Relaxed structures: P-43m Cu3TaSe4(110) on Fd-3m Mg2GeO4(110)

1 cell of Cu3TaSe4(110) on 1 of Mg2GeO4(110), with [001] along [1-10]; the film is strained by +3.5% and +3.5% in the plane and −2.2% along its normal. The learned potential PET-MAD placed the film on the substrate, for up to three pairs of terminations. DFT then relaxed up to 6 Å on each side of the interface, with the rest of the substrate held and the rest of the film rigid, and the same atoms of each slab alone.

The interface (15 Cu, 14 Ge, 28 Mg, 56 O, 20 Se and 5 Ta atoms), relaxed in r2SCAN+rVV10:
138
Lattice="5.813 0 0 0 8.2208 0 0 0 53.76" pbc="T T F"
O 5.524 0.49 6.574
Mg 3.732 8.115 6.646
O 2.497 1.212 6.907
Ge 0.138 8.104 8.108
Ge 2.799 2.208 8.248
O 4.234 3.234 8.243
O 1.515 7.002 8.173
O 4.389 6.987 8.157
O 1.434 3.309 8.299
Mg 1.44 5.15 8.642
Mg 4.329 5.1 8.585
Mg 5.754 2.958 9.531
O 0.042 0.932 9.582
Mg 2.935 7.283 9.621
O 2.915 1.078 9.701
O 5.776 5.124 9.844
O 2.908 5.2 9.873
Mg 1.46 1.031 11.14
Mg 4.362 1.029 11.146
O 1.438 3.066 11.174
O 4.372 3.061 11.167
Ge 2.903 4.057 11.234
Ge 5.807 6.214 11.238
O 1.457 7.21 11.167
O 4.354 7.224 11.17
O 0 1.03 12.632
O 2.907 1.026 12.632
Mg 0 3.083 12.635
O 0 5.136 12.637
O 2.907 5.14 12.637
Mg 2.907 7.193 12.635
Ge 0 0 14.088
Ge 2.907 2.055 14.088
O 1.45 3.085 14.088
O 4.362 3.085 14.088
Mg 1.453 5.138 14.088
Mg 4.36 5.138 14.088
O 1.456 7.191 14.088
O 4.357 7.191 14.088
O 0 1.03 15.544
O 2.907 1.026 15.544
Mg 0 3.083 15.541
O 0 5.136 15.539
O 2.907 5.14 15.539
Mg 2.907 7.193 15.541
Mg 1.453 1.028 16.994
Mg 4.36 1.028 16.994
O 1.45 3.081 16.994
O 4.362 3.081 16.994
Ge 2.907 4.11 16.994
Ge 0 6.166 16.994
O 1.456 7.195 16.994
O 4.357 7.195 16.994
O 0 1.03 18.445
O 2.907 1.026 18.445
Mg 0 3.083 18.448
Mg 2.907 7.193 18.448
O 0 5.136 18.451
O 2.907 5.14 18.451
Ge 0 0 19.901
Ge 2.907 2.055 19.901
O 1.45 3.085 19.901
O 4.362 3.085 19.901
Mg 1.453 5.138 19.901
Mg 4.36 5.138 19.901
O 1.456 7.191 19.901
O 4.357 7.191 19.901
O 0 1.03 21.357
O 2.907 1.026 21.357
Mg 0 3.083 21.354
O 0 5.136 21.351
O 2.907 5.14 21.351
Mg 2.907 7.193 21.354
Mg 1.46 1.034 22.816
Mg 4.361 1.032 22.821
O 1.444 3.079 22.822
O 4.364 3.077 22.811
Ge 2.904 4.083 22.772
Ge 5.812 6.184 22.785
O 1.454 7.2 22.809
O 4.356 7.202 22.826
O 5.793 5.128 24.227
O 2.893 5.167 24.186
O 0.018 1.001 24.273
O 2.914 1.054 24.299
Mg 2.904 7.245 24.332
Mg 5.791 3.022 24.377
Mg 1.464 5.134 25.528
Mg 4.311 5.112 25.527
Ge 2.884 2.183 25.713
O 1.432 3.199 25.737
O 4.309 3.187 25.705
O 1.438 7.083 25.697
Ge 0.06 8.143 25.691
O 4.386 7.089 25.759
O 5.528 0.7 27.203
O 2.62 1.29 27.194
Mg 3.774 8.017 27.478
Cu 0.942 2.129 27.924
Se 2.896 5.397 27.905
Se 5.611 2.863 29.723
Ta 1.295 4.817 29.674
Se 5.703 6.777 29.78
Cu 4.235 4.866 29.863
Se 2.709 0.7 31.613
Cu 1.297 2.749 31.632
Se 2.671 4.777 31.71
Cu 1.35 6.84 31.681
Ta 1.274 0.703 33.594
Cu 4.185 0.699 33.594
Se 5.655 2.683 33.596
Se 5.664 6.939 33.593
Cu 1.328 2.758 35.535
Se 2.715 4.813 35.504
Cu 1.326 6.869 35.539
Se 2.714 0.702 35.571
Se 5.664 2.828 37.479
Ta 1.274 4.813 37.48
Cu 4.185 4.809 37.48
Se 5.655 6.794 37.482
Se 2.715 0.703 39.39
Cu 1.326 2.758 39.425
Cu 1.328 6.869 39.422
Se 2.714 4.812 39.457
Ta 1.274 0.703 41.366
Cu 4.185 0.699 41.366
Se 5.655 2.683 41.368
Se 5.664 6.939 41.365
Se 2.711 0.701 43.343
Cu 1.378 2.782 43.269
Se 2.688 4.854 43.277
Cu 1.269 6.895 43.334
Se 5.659 2.777 45.161
Cu 4.204 4.786 45.198
Ta 1.286 4.822 45.282
Se 5.66 6.749 45.304
Cu 1.534 2.708 46.757
Se 2.813 4.575 47.205

The slab of Fd-3m Mg2GeO4(110) alone (14 Ge, 28 Mg and 56 O atoms), relaxed in r2SCAN+rVV10:
98
Lattice="5.813 0 0 0 8.2208 0 0 0 34.56" pbc="T T F"
O 5.524 0.49 6.858
Mg 3.732 8.115 6.931
O 2.497 1.212 7.191
O 4.389 6.987 8.441
Ge 0.138 8.104 8.393
Ge 2.799 2.208 8.532
O 4.234 3.234 8.527
O 1.515 7.002 8.457
O 1.434 3.309 8.583
Mg 1.44 5.15 8.926
Mg 4.329 5.1 8.869
Mg 5.754 2.958 9.815
O 0.042 0.932 9.866
Mg 2.935 7.283 9.905
O 2.915 1.078 9.985
O 5.776 5.124 10.128
O 2.908 5.2 10.157
Mg 1.46 1.031 11.425
Mg 4.362 1.029 11.43
O 1.438 3.066 11.458
O 4.372 3.061 11.451
Ge 2.903 4.057 11.518
Ge 5.807 6.214 11.521
O 1.457 7.21 11.451
O 4.354 7.224 11.454
O 0 1.03 12.916
O 2.907 1.026 12.916
Mg 0 3.083 12.919
O 0 5.136 12.922
O 2.907 5.14 12.922
Mg 2.907 7.193 12.919
Ge 0 0 14.372
Ge 2.907 2.055 14.372
O 1.45 3.085 14.372
O 4.362 3.085 14.372
Mg 1.453 5.138 14.372
Mg 4.36 5.138 14.372
O 1.456 7.191 14.372
O 4.357 7.191 14.372
O 0 1.03 15.828
O 2.907 1.026 15.828
Mg 0 3.083 15.825
O 0 5.136 15.823
O 2.907 5.14 15.823
Mg 2.907 7.193 15.825
Mg 1.453 1.028 17.279
Mg 4.36 1.028 17.279
O 1.45 3.081 17.279
O 4.362 3.081 17.279
Ge 2.907 4.11 17.279
Ge 0 6.166 17.279
O 1.456 7.195 17.279
O 4.357 7.195 17.279
O 0 1.03 18.729
O 2.907 1.026 18.729
Mg 0 3.083 18.732
O 0 5.136 18.735
O 2.907 5.14 18.735
Mg 2.907 7.193 18.732
Ge 0 0 20.185
Ge 2.907 2.055 20.185
O 1.45 3.085 20.185
O 4.362 3.085 20.185
Mg 1.453 5.138 20.185
Mg 4.36 5.138 20.185
O 1.456 7.191 20.185
O 4.357 7.191 20.185
O 0 1.03 21.641
O 2.907 1.026 21.641
Mg 0 3.083 21.638
O 0 5.136 21.636
O 2.907 5.14 21.636
Mg 2.907 7.193 21.638
Ge 2.912 4.057 23.037
Ge 0.006 6.214 23.036
Mg 1.452 1.028 23.129
Mg 4.352 1.03 23.13
O 1.442 3.062 23.111
O 4.377 3.065 23.105
O 1.46 7.223 23.107
O 4.357 7.21 23.111
O 0.035 5.123 24.433
O 2.908 5.195 24.405
O 2.898 1.075 24.577
O 5.771 0.935 24.693
Mg 0.054 2.959 24.737
Mg 2.881 7.279 24.651
Mg 4.375 5.149 25.643
Mg 1.482 5.099 25.691
Ge 3.011 2.204 26.029
O 1.572 3.229 26.037
O 4.379 3.305 25.98
O 1.421 6.987 26.111
O 4.301 7.001 26.105
Ge 5.672 8.114 26.171
O 3.314 1.21 27.375
Mg 2.086 8.1 27.638
O 0.29 0.491 27.708

The strained slab of P-43m Cu3TaSe4(110) alone (15 Cu, 20 Se and 5 Ta atoms), relaxed in r2SCAN+rVV10:
40
Lattice="5.813 0 0 0 8.2208 0 0 0 33.6" pbc="T T F"
Se 5.524 1.194 7.107
Ta 4.046 1.196 8.922
Se 2.565 3.165 8.885
Se 2.564 7.447 8.888
Cu 1.084 1.197 9.082
Cu 3.169 5.306 9.77
Cu 3.977 3.222 10.928
Se 5.447 5.305 10.914
Cu 3.983 7.389 10.927
Se 5.363 1.197 11.003
Se 2.552 3.325 12.899
Cu 1.081 5.309 12.898
Ta 3.984 5.305 12.898
Se 2.56 7.29 12.897
Se 5.424 1.194 14.808
Cu 4.037 3.25 14.839
Cu 4.035 7.36 14.842
Se 5.423 5.306 14.874
Cu 1.081 1.199 16.784
Ta 3.984 1.195 16.784
Se 2.56 3.18 16.783
Se 2.552 7.435 16.785
Cu 4.035 3.25 18.728
Se 5.424 5.305 18.694
Cu 4.037 7.36 18.725
Se 5.423 1.196 18.76
Se 2.552 3.325 20.671
Cu 1.081 5.309 20.67
Ta 3.984 5.305 20.67
Se 2.56 7.29 20.669
Se 5.398 1.154 22.58
Cu 4.088 3.226 22.572
Se 5.42 5.306 22.646
Cu 3.978 7.334 22.638
Cu 1.1 1.222 24.502
Se 2.555 3.231 24.465
Ta 3.996 1.186 24.585
Se 2.556 7.48 24.608
Cu 4.244 3.299 26.061
Se 5.522 1.433 26.508

The interface (15 Cu, 14 Ge, 28 Mg, 56 O, 20 Se and 5 Ta atoms), relaxed in r2SCAN+rVV10:
138
Lattice="5.813 0 0 0 8.2208 0 0 0 53.76" pbc="T T F"
O 2.907 1.043 6.746
O 2.904 5.51 6.834
Mg 2.905 7.395 6.773
Ge 2.905 2.056 8.127
Mg 1.589 5.014 8.148
Mg 4.221 5.012 8.147
O 1.411 7.191 8.149
O 4.403 7.188 8.148
O 1.477 3.071 8.231
O 4.332 3.071 8.233
Ge 0 8.011 8.618
Mg 5.812 3.098 9.525
O 5.811 5.191 9.553
O 2.906 0.982 9.661
O -0.001 1.071 9.736
O 2.906 5.163 9.706
Mg 2.905 7.173 9.658
Mg 1.488 1.073 11.127
Mg 4.324 1.074 11.127
O 1.438 3.105 11.121
O 4.374 3.105 11.12
Ge 2.906 4.101 11.112
Ge 5.811 6.112 11.095
O 1.418 7.195 11.07
O 4.393 7.195 11.071
O 0 1.03 12.563
O 2.907 1.026 12.563
Mg 0 3.083 12.566
O 0 5.136 12.569
O 2.907 5.14 12.569
Mg 2.907 7.193 12.566
Ge 0 0 14.019
Ge 2.907 2.055 14.019
O 1.45 3.085 14.019
O 4.362 3.085 14.019
Mg 1.453 5.138 14.019
Mg 4.36 5.138 14.019
O 1.456 7.191 14.019
O 4.357 7.191 14.019
O 0 1.03 15.475
O 2.907 1.026 15.475
Mg 0 3.083 15.472
O 0 5.136 15.47
O 2.907 5.14 15.47
Mg 2.907 7.193 15.472
Mg 1.453 1.028 16.926
Mg 4.36 1.028 16.926
O 1.45 3.081 16.926
O 4.362 3.081 16.926
Ge 2.907 4.11 16.926
Ge 0 6.166 16.926
O 1.456 7.195 16.926
O 4.357 7.195 16.926
O 0 1.03 18.376
O 2.907 1.026 18.376
Mg 0 3.083 18.379
O 0 5.136 18.382
O 2.907 5.14 18.382
Mg 2.907 7.193 18.379
Ge 0 0 19.832
Ge 2.907 2.055 19.832
O 1.45 3.085 19.832
O 4.362 3.085 19.832
Mg 1.453 5.138 19.832
Mg 4.36 5.138 19.832
O 1.456 7.191 19.832
O 4.357 7.191 19.832
O 0 1.03 21.288
O 2.907 1.026 21.288
Mg 0 3.083 21.285
O 0 5.136 21.283
O 2.907 5.14 21.283
Mg 2.907 7.193 21.285
Mg 4.358 1.035 22.749
O 1.448 3.077 22.741
O 4.37 3.079 22.741
Ge 2.909 4.082 22.702
Ge 0.001 6.162 22.741
O 1.445 7.198 22.745
O 4.367 7.194 22.745
Mg 1.455 1.035 22.751
O 2.905 5.171 24.093
O 2.91 1.008 24.239
O 5.81 1.018 24.194
O 0.012 5.146 24.223
Mg 2.896 7.204 24.186
Mg 0.017 3.047 24.295
Mg 1.548 5.079 25.545
Mg 4.284 5.094 25.527
O 1.506 3.106 25.633
O 4.352 3.132 25.616
Ge 5.772 0.023 25.663
Ge 2.941 2.119 25.66
O 1.385 7.185 25.695
O 4.368 7.172 25.668
O 2.934 5.377 26.902
Mg 2.867 7.314 27.028
O 2.99 1.102 27.164
Se 0.023 1.339 27.683
Cu 2.816 4.15 28.204
Ta 3.742 1.196 29.148
Se 2.546 7.278 29.598
Cu 1.039 0.848 29.775
Se 2.2 2.977 29.935
Se 5.164 1.155 31.334
Se 5.417 5.275 31.443
Cu 4.018 3.249 31.477
Cu 4.011 7.304 31.46
Se 2.557 3.303 33.437
Cu 1.086 5.287 33.435
Ta 3.989 5.283 33.435
Se 2.565 7.268 33.434
Se 5.429 1.173 35.345
Cu 4.042 3.228 35.376
Se 5.428 5.284 35.411
Cu 4.04 7.338 35.38
Cu 1.086 1.177 37.321
Ta 3.989 1.173 37.321
Se 2.565 3.158 37.32
Se 2.557 7.413 37.322
Se 5.429 5.283 39.231
Se 5.428 1.174 39.297
Cu 4.04 3.228 39.265
Cu 4.042 7.338 39.262
Se 2.557 3.303 41.208
Cu 1.086 5.287 41.207
Ta 3.989 5.283 41.207
Se 2.565 7.268 41.206
Se 5.403 1.132 43.118
Cu 4.093 3.204 43.11
Se 5.426 5.285 43.184
Cu 3.983 7.312 43.175
Cu 1.105 1.2 45.039
Se 2.56 3.209 45.002
Ta 4.001 1.165 45.123
Se 2.561 7.458 45.145
Cu 4.248 3.278 46.598
Se 5.527 1.411 47.045

The slab of Fd-3m Mg2GeO4(110) alone (14 Ge, 28 Mg and 56 O atoms), relaxed in r2SCAN+rVV10:
98
Lattice="5.813 0 0 0 8.2208 0 0 0 33.6" pbc="T T F"
O 2.907 1.043 6.68
Mg 2.905 7.395 6.707
O 2.904 5.51 6.768
Ge 2.905 2.056 8.062
Mg 1.589 5.014 8.082
Mg 4.221 5.012 8.081
O 1.411 7.191 8.083
O 4.403 7.188 8.082
O 1.477 3.071 8.165
O 4.332 3.071 8.167
Ge 0 8.011 8.552
Mg 5.812 3.098 9.459
O 5.811 5.191 9.487
O 2.906 0.982 9.595
O 2.906 5.163 9.64
Mg 2.905 7.173 9.591
O -0.001 1.071 9.67
Ge 2.906 4.101 11.046
Ge 5.811 6.112 11.029
O 1.418 7.195 11.004
O 4.393 7.195 11.005
Mg 1.488 1.073 11.061
Mg 4.324 1.074 11.061
O 1.438 3.105 11.055
O 4.374 3.105 11.055
O 0 1.03 12.497
O 2.907 1.026 12.497
Mg 0 3.083 12.5
O 0 5.136 12.503
O 2.907 5.14 12.503
Mg 2.907 7.193 12.5
Ge 0 0 13.953
Ge 2.907 2.055 13.953
O 1.45 3.085 13.953
O 4.362 3.085 13.953
Mg 1.453 5.138 13.953
Mg 4.36 5.138 13.953
O 1.456 7.191 13.953
O 4.357 7.191 13.953
O 0 1.03 15.409
O 2.907 1.026 15.409
Mg 0 3.083 15.406
O 0 5.136 15.404
O 2.907 5.14 15.404
Mg 2.907 7.193 15.406
Mg 1.453 1.028 16.86
Mg 4.36 1.028 16.86
O 1.45 3.081 16.86
O 4.362 3.081 16.86
Ge 2.907 4.11 16.86
Ge 0 6.166 16.86
O 1.456 7.195 16.86
O 4.357 7.195 16.86
O 0 1.03 18.31
O 2.907 1.026 18.31
Mg 0 3.083 18.313
O 0 5.136 18.316
O 2.907 5.14 18.316
Mg 2.907 7.193 18.313
Ge 0 0 19.766
Ge 2.907 2.055 19.766
O 1.45 3.085 19.766
O 4.362 3.085 19.766
Mg 1.453 5.138 19.766
Mg 4.36 5.138 19.766
O 1.456 7.191 19.766
O 4.357 7.191 19.766
O 0 1.03 21.222
O 2.907 1.026 21.222
Mg 0 3.083 21.219
O 0 5.136 21.217
O 2.907 5.14 21.217
Mg 2.907 7.193 21.219
Mg 1.467 1.039 22.646
Ge 2.908 4.078 22.631
O 1.407 7.176 22.628
Mg 4.392 1.017 22.731
O 1.449 3.085 22.653
O 4.372 3.072 22.69
Ge 5.785 6.137 22.707
O 4.347 7.189 22.74
O 2.928 5.133 24.042
Mg 2.786 7.122 24.046
O 2.913 0.948 24.114
O 0.114 1.087 24.149
Mg 0.011 3.087 24.207
O 5.755 5.166 24.219
Ge 2.785 2.089 25.511
O 1.487 3.254 25.489
Mg 4.252 4.854 25.539
O 1.4 7.108 25.499
O 4.301 2.922 25.64
Mg 1.611 5.17 25.617
Ge 0.411 0.319 25.727
O 4.755 0.05 26.537
O 1.9 1.008 26.687
O 3.142 5.669 26.775
Mg 3.028 7.532 26.938
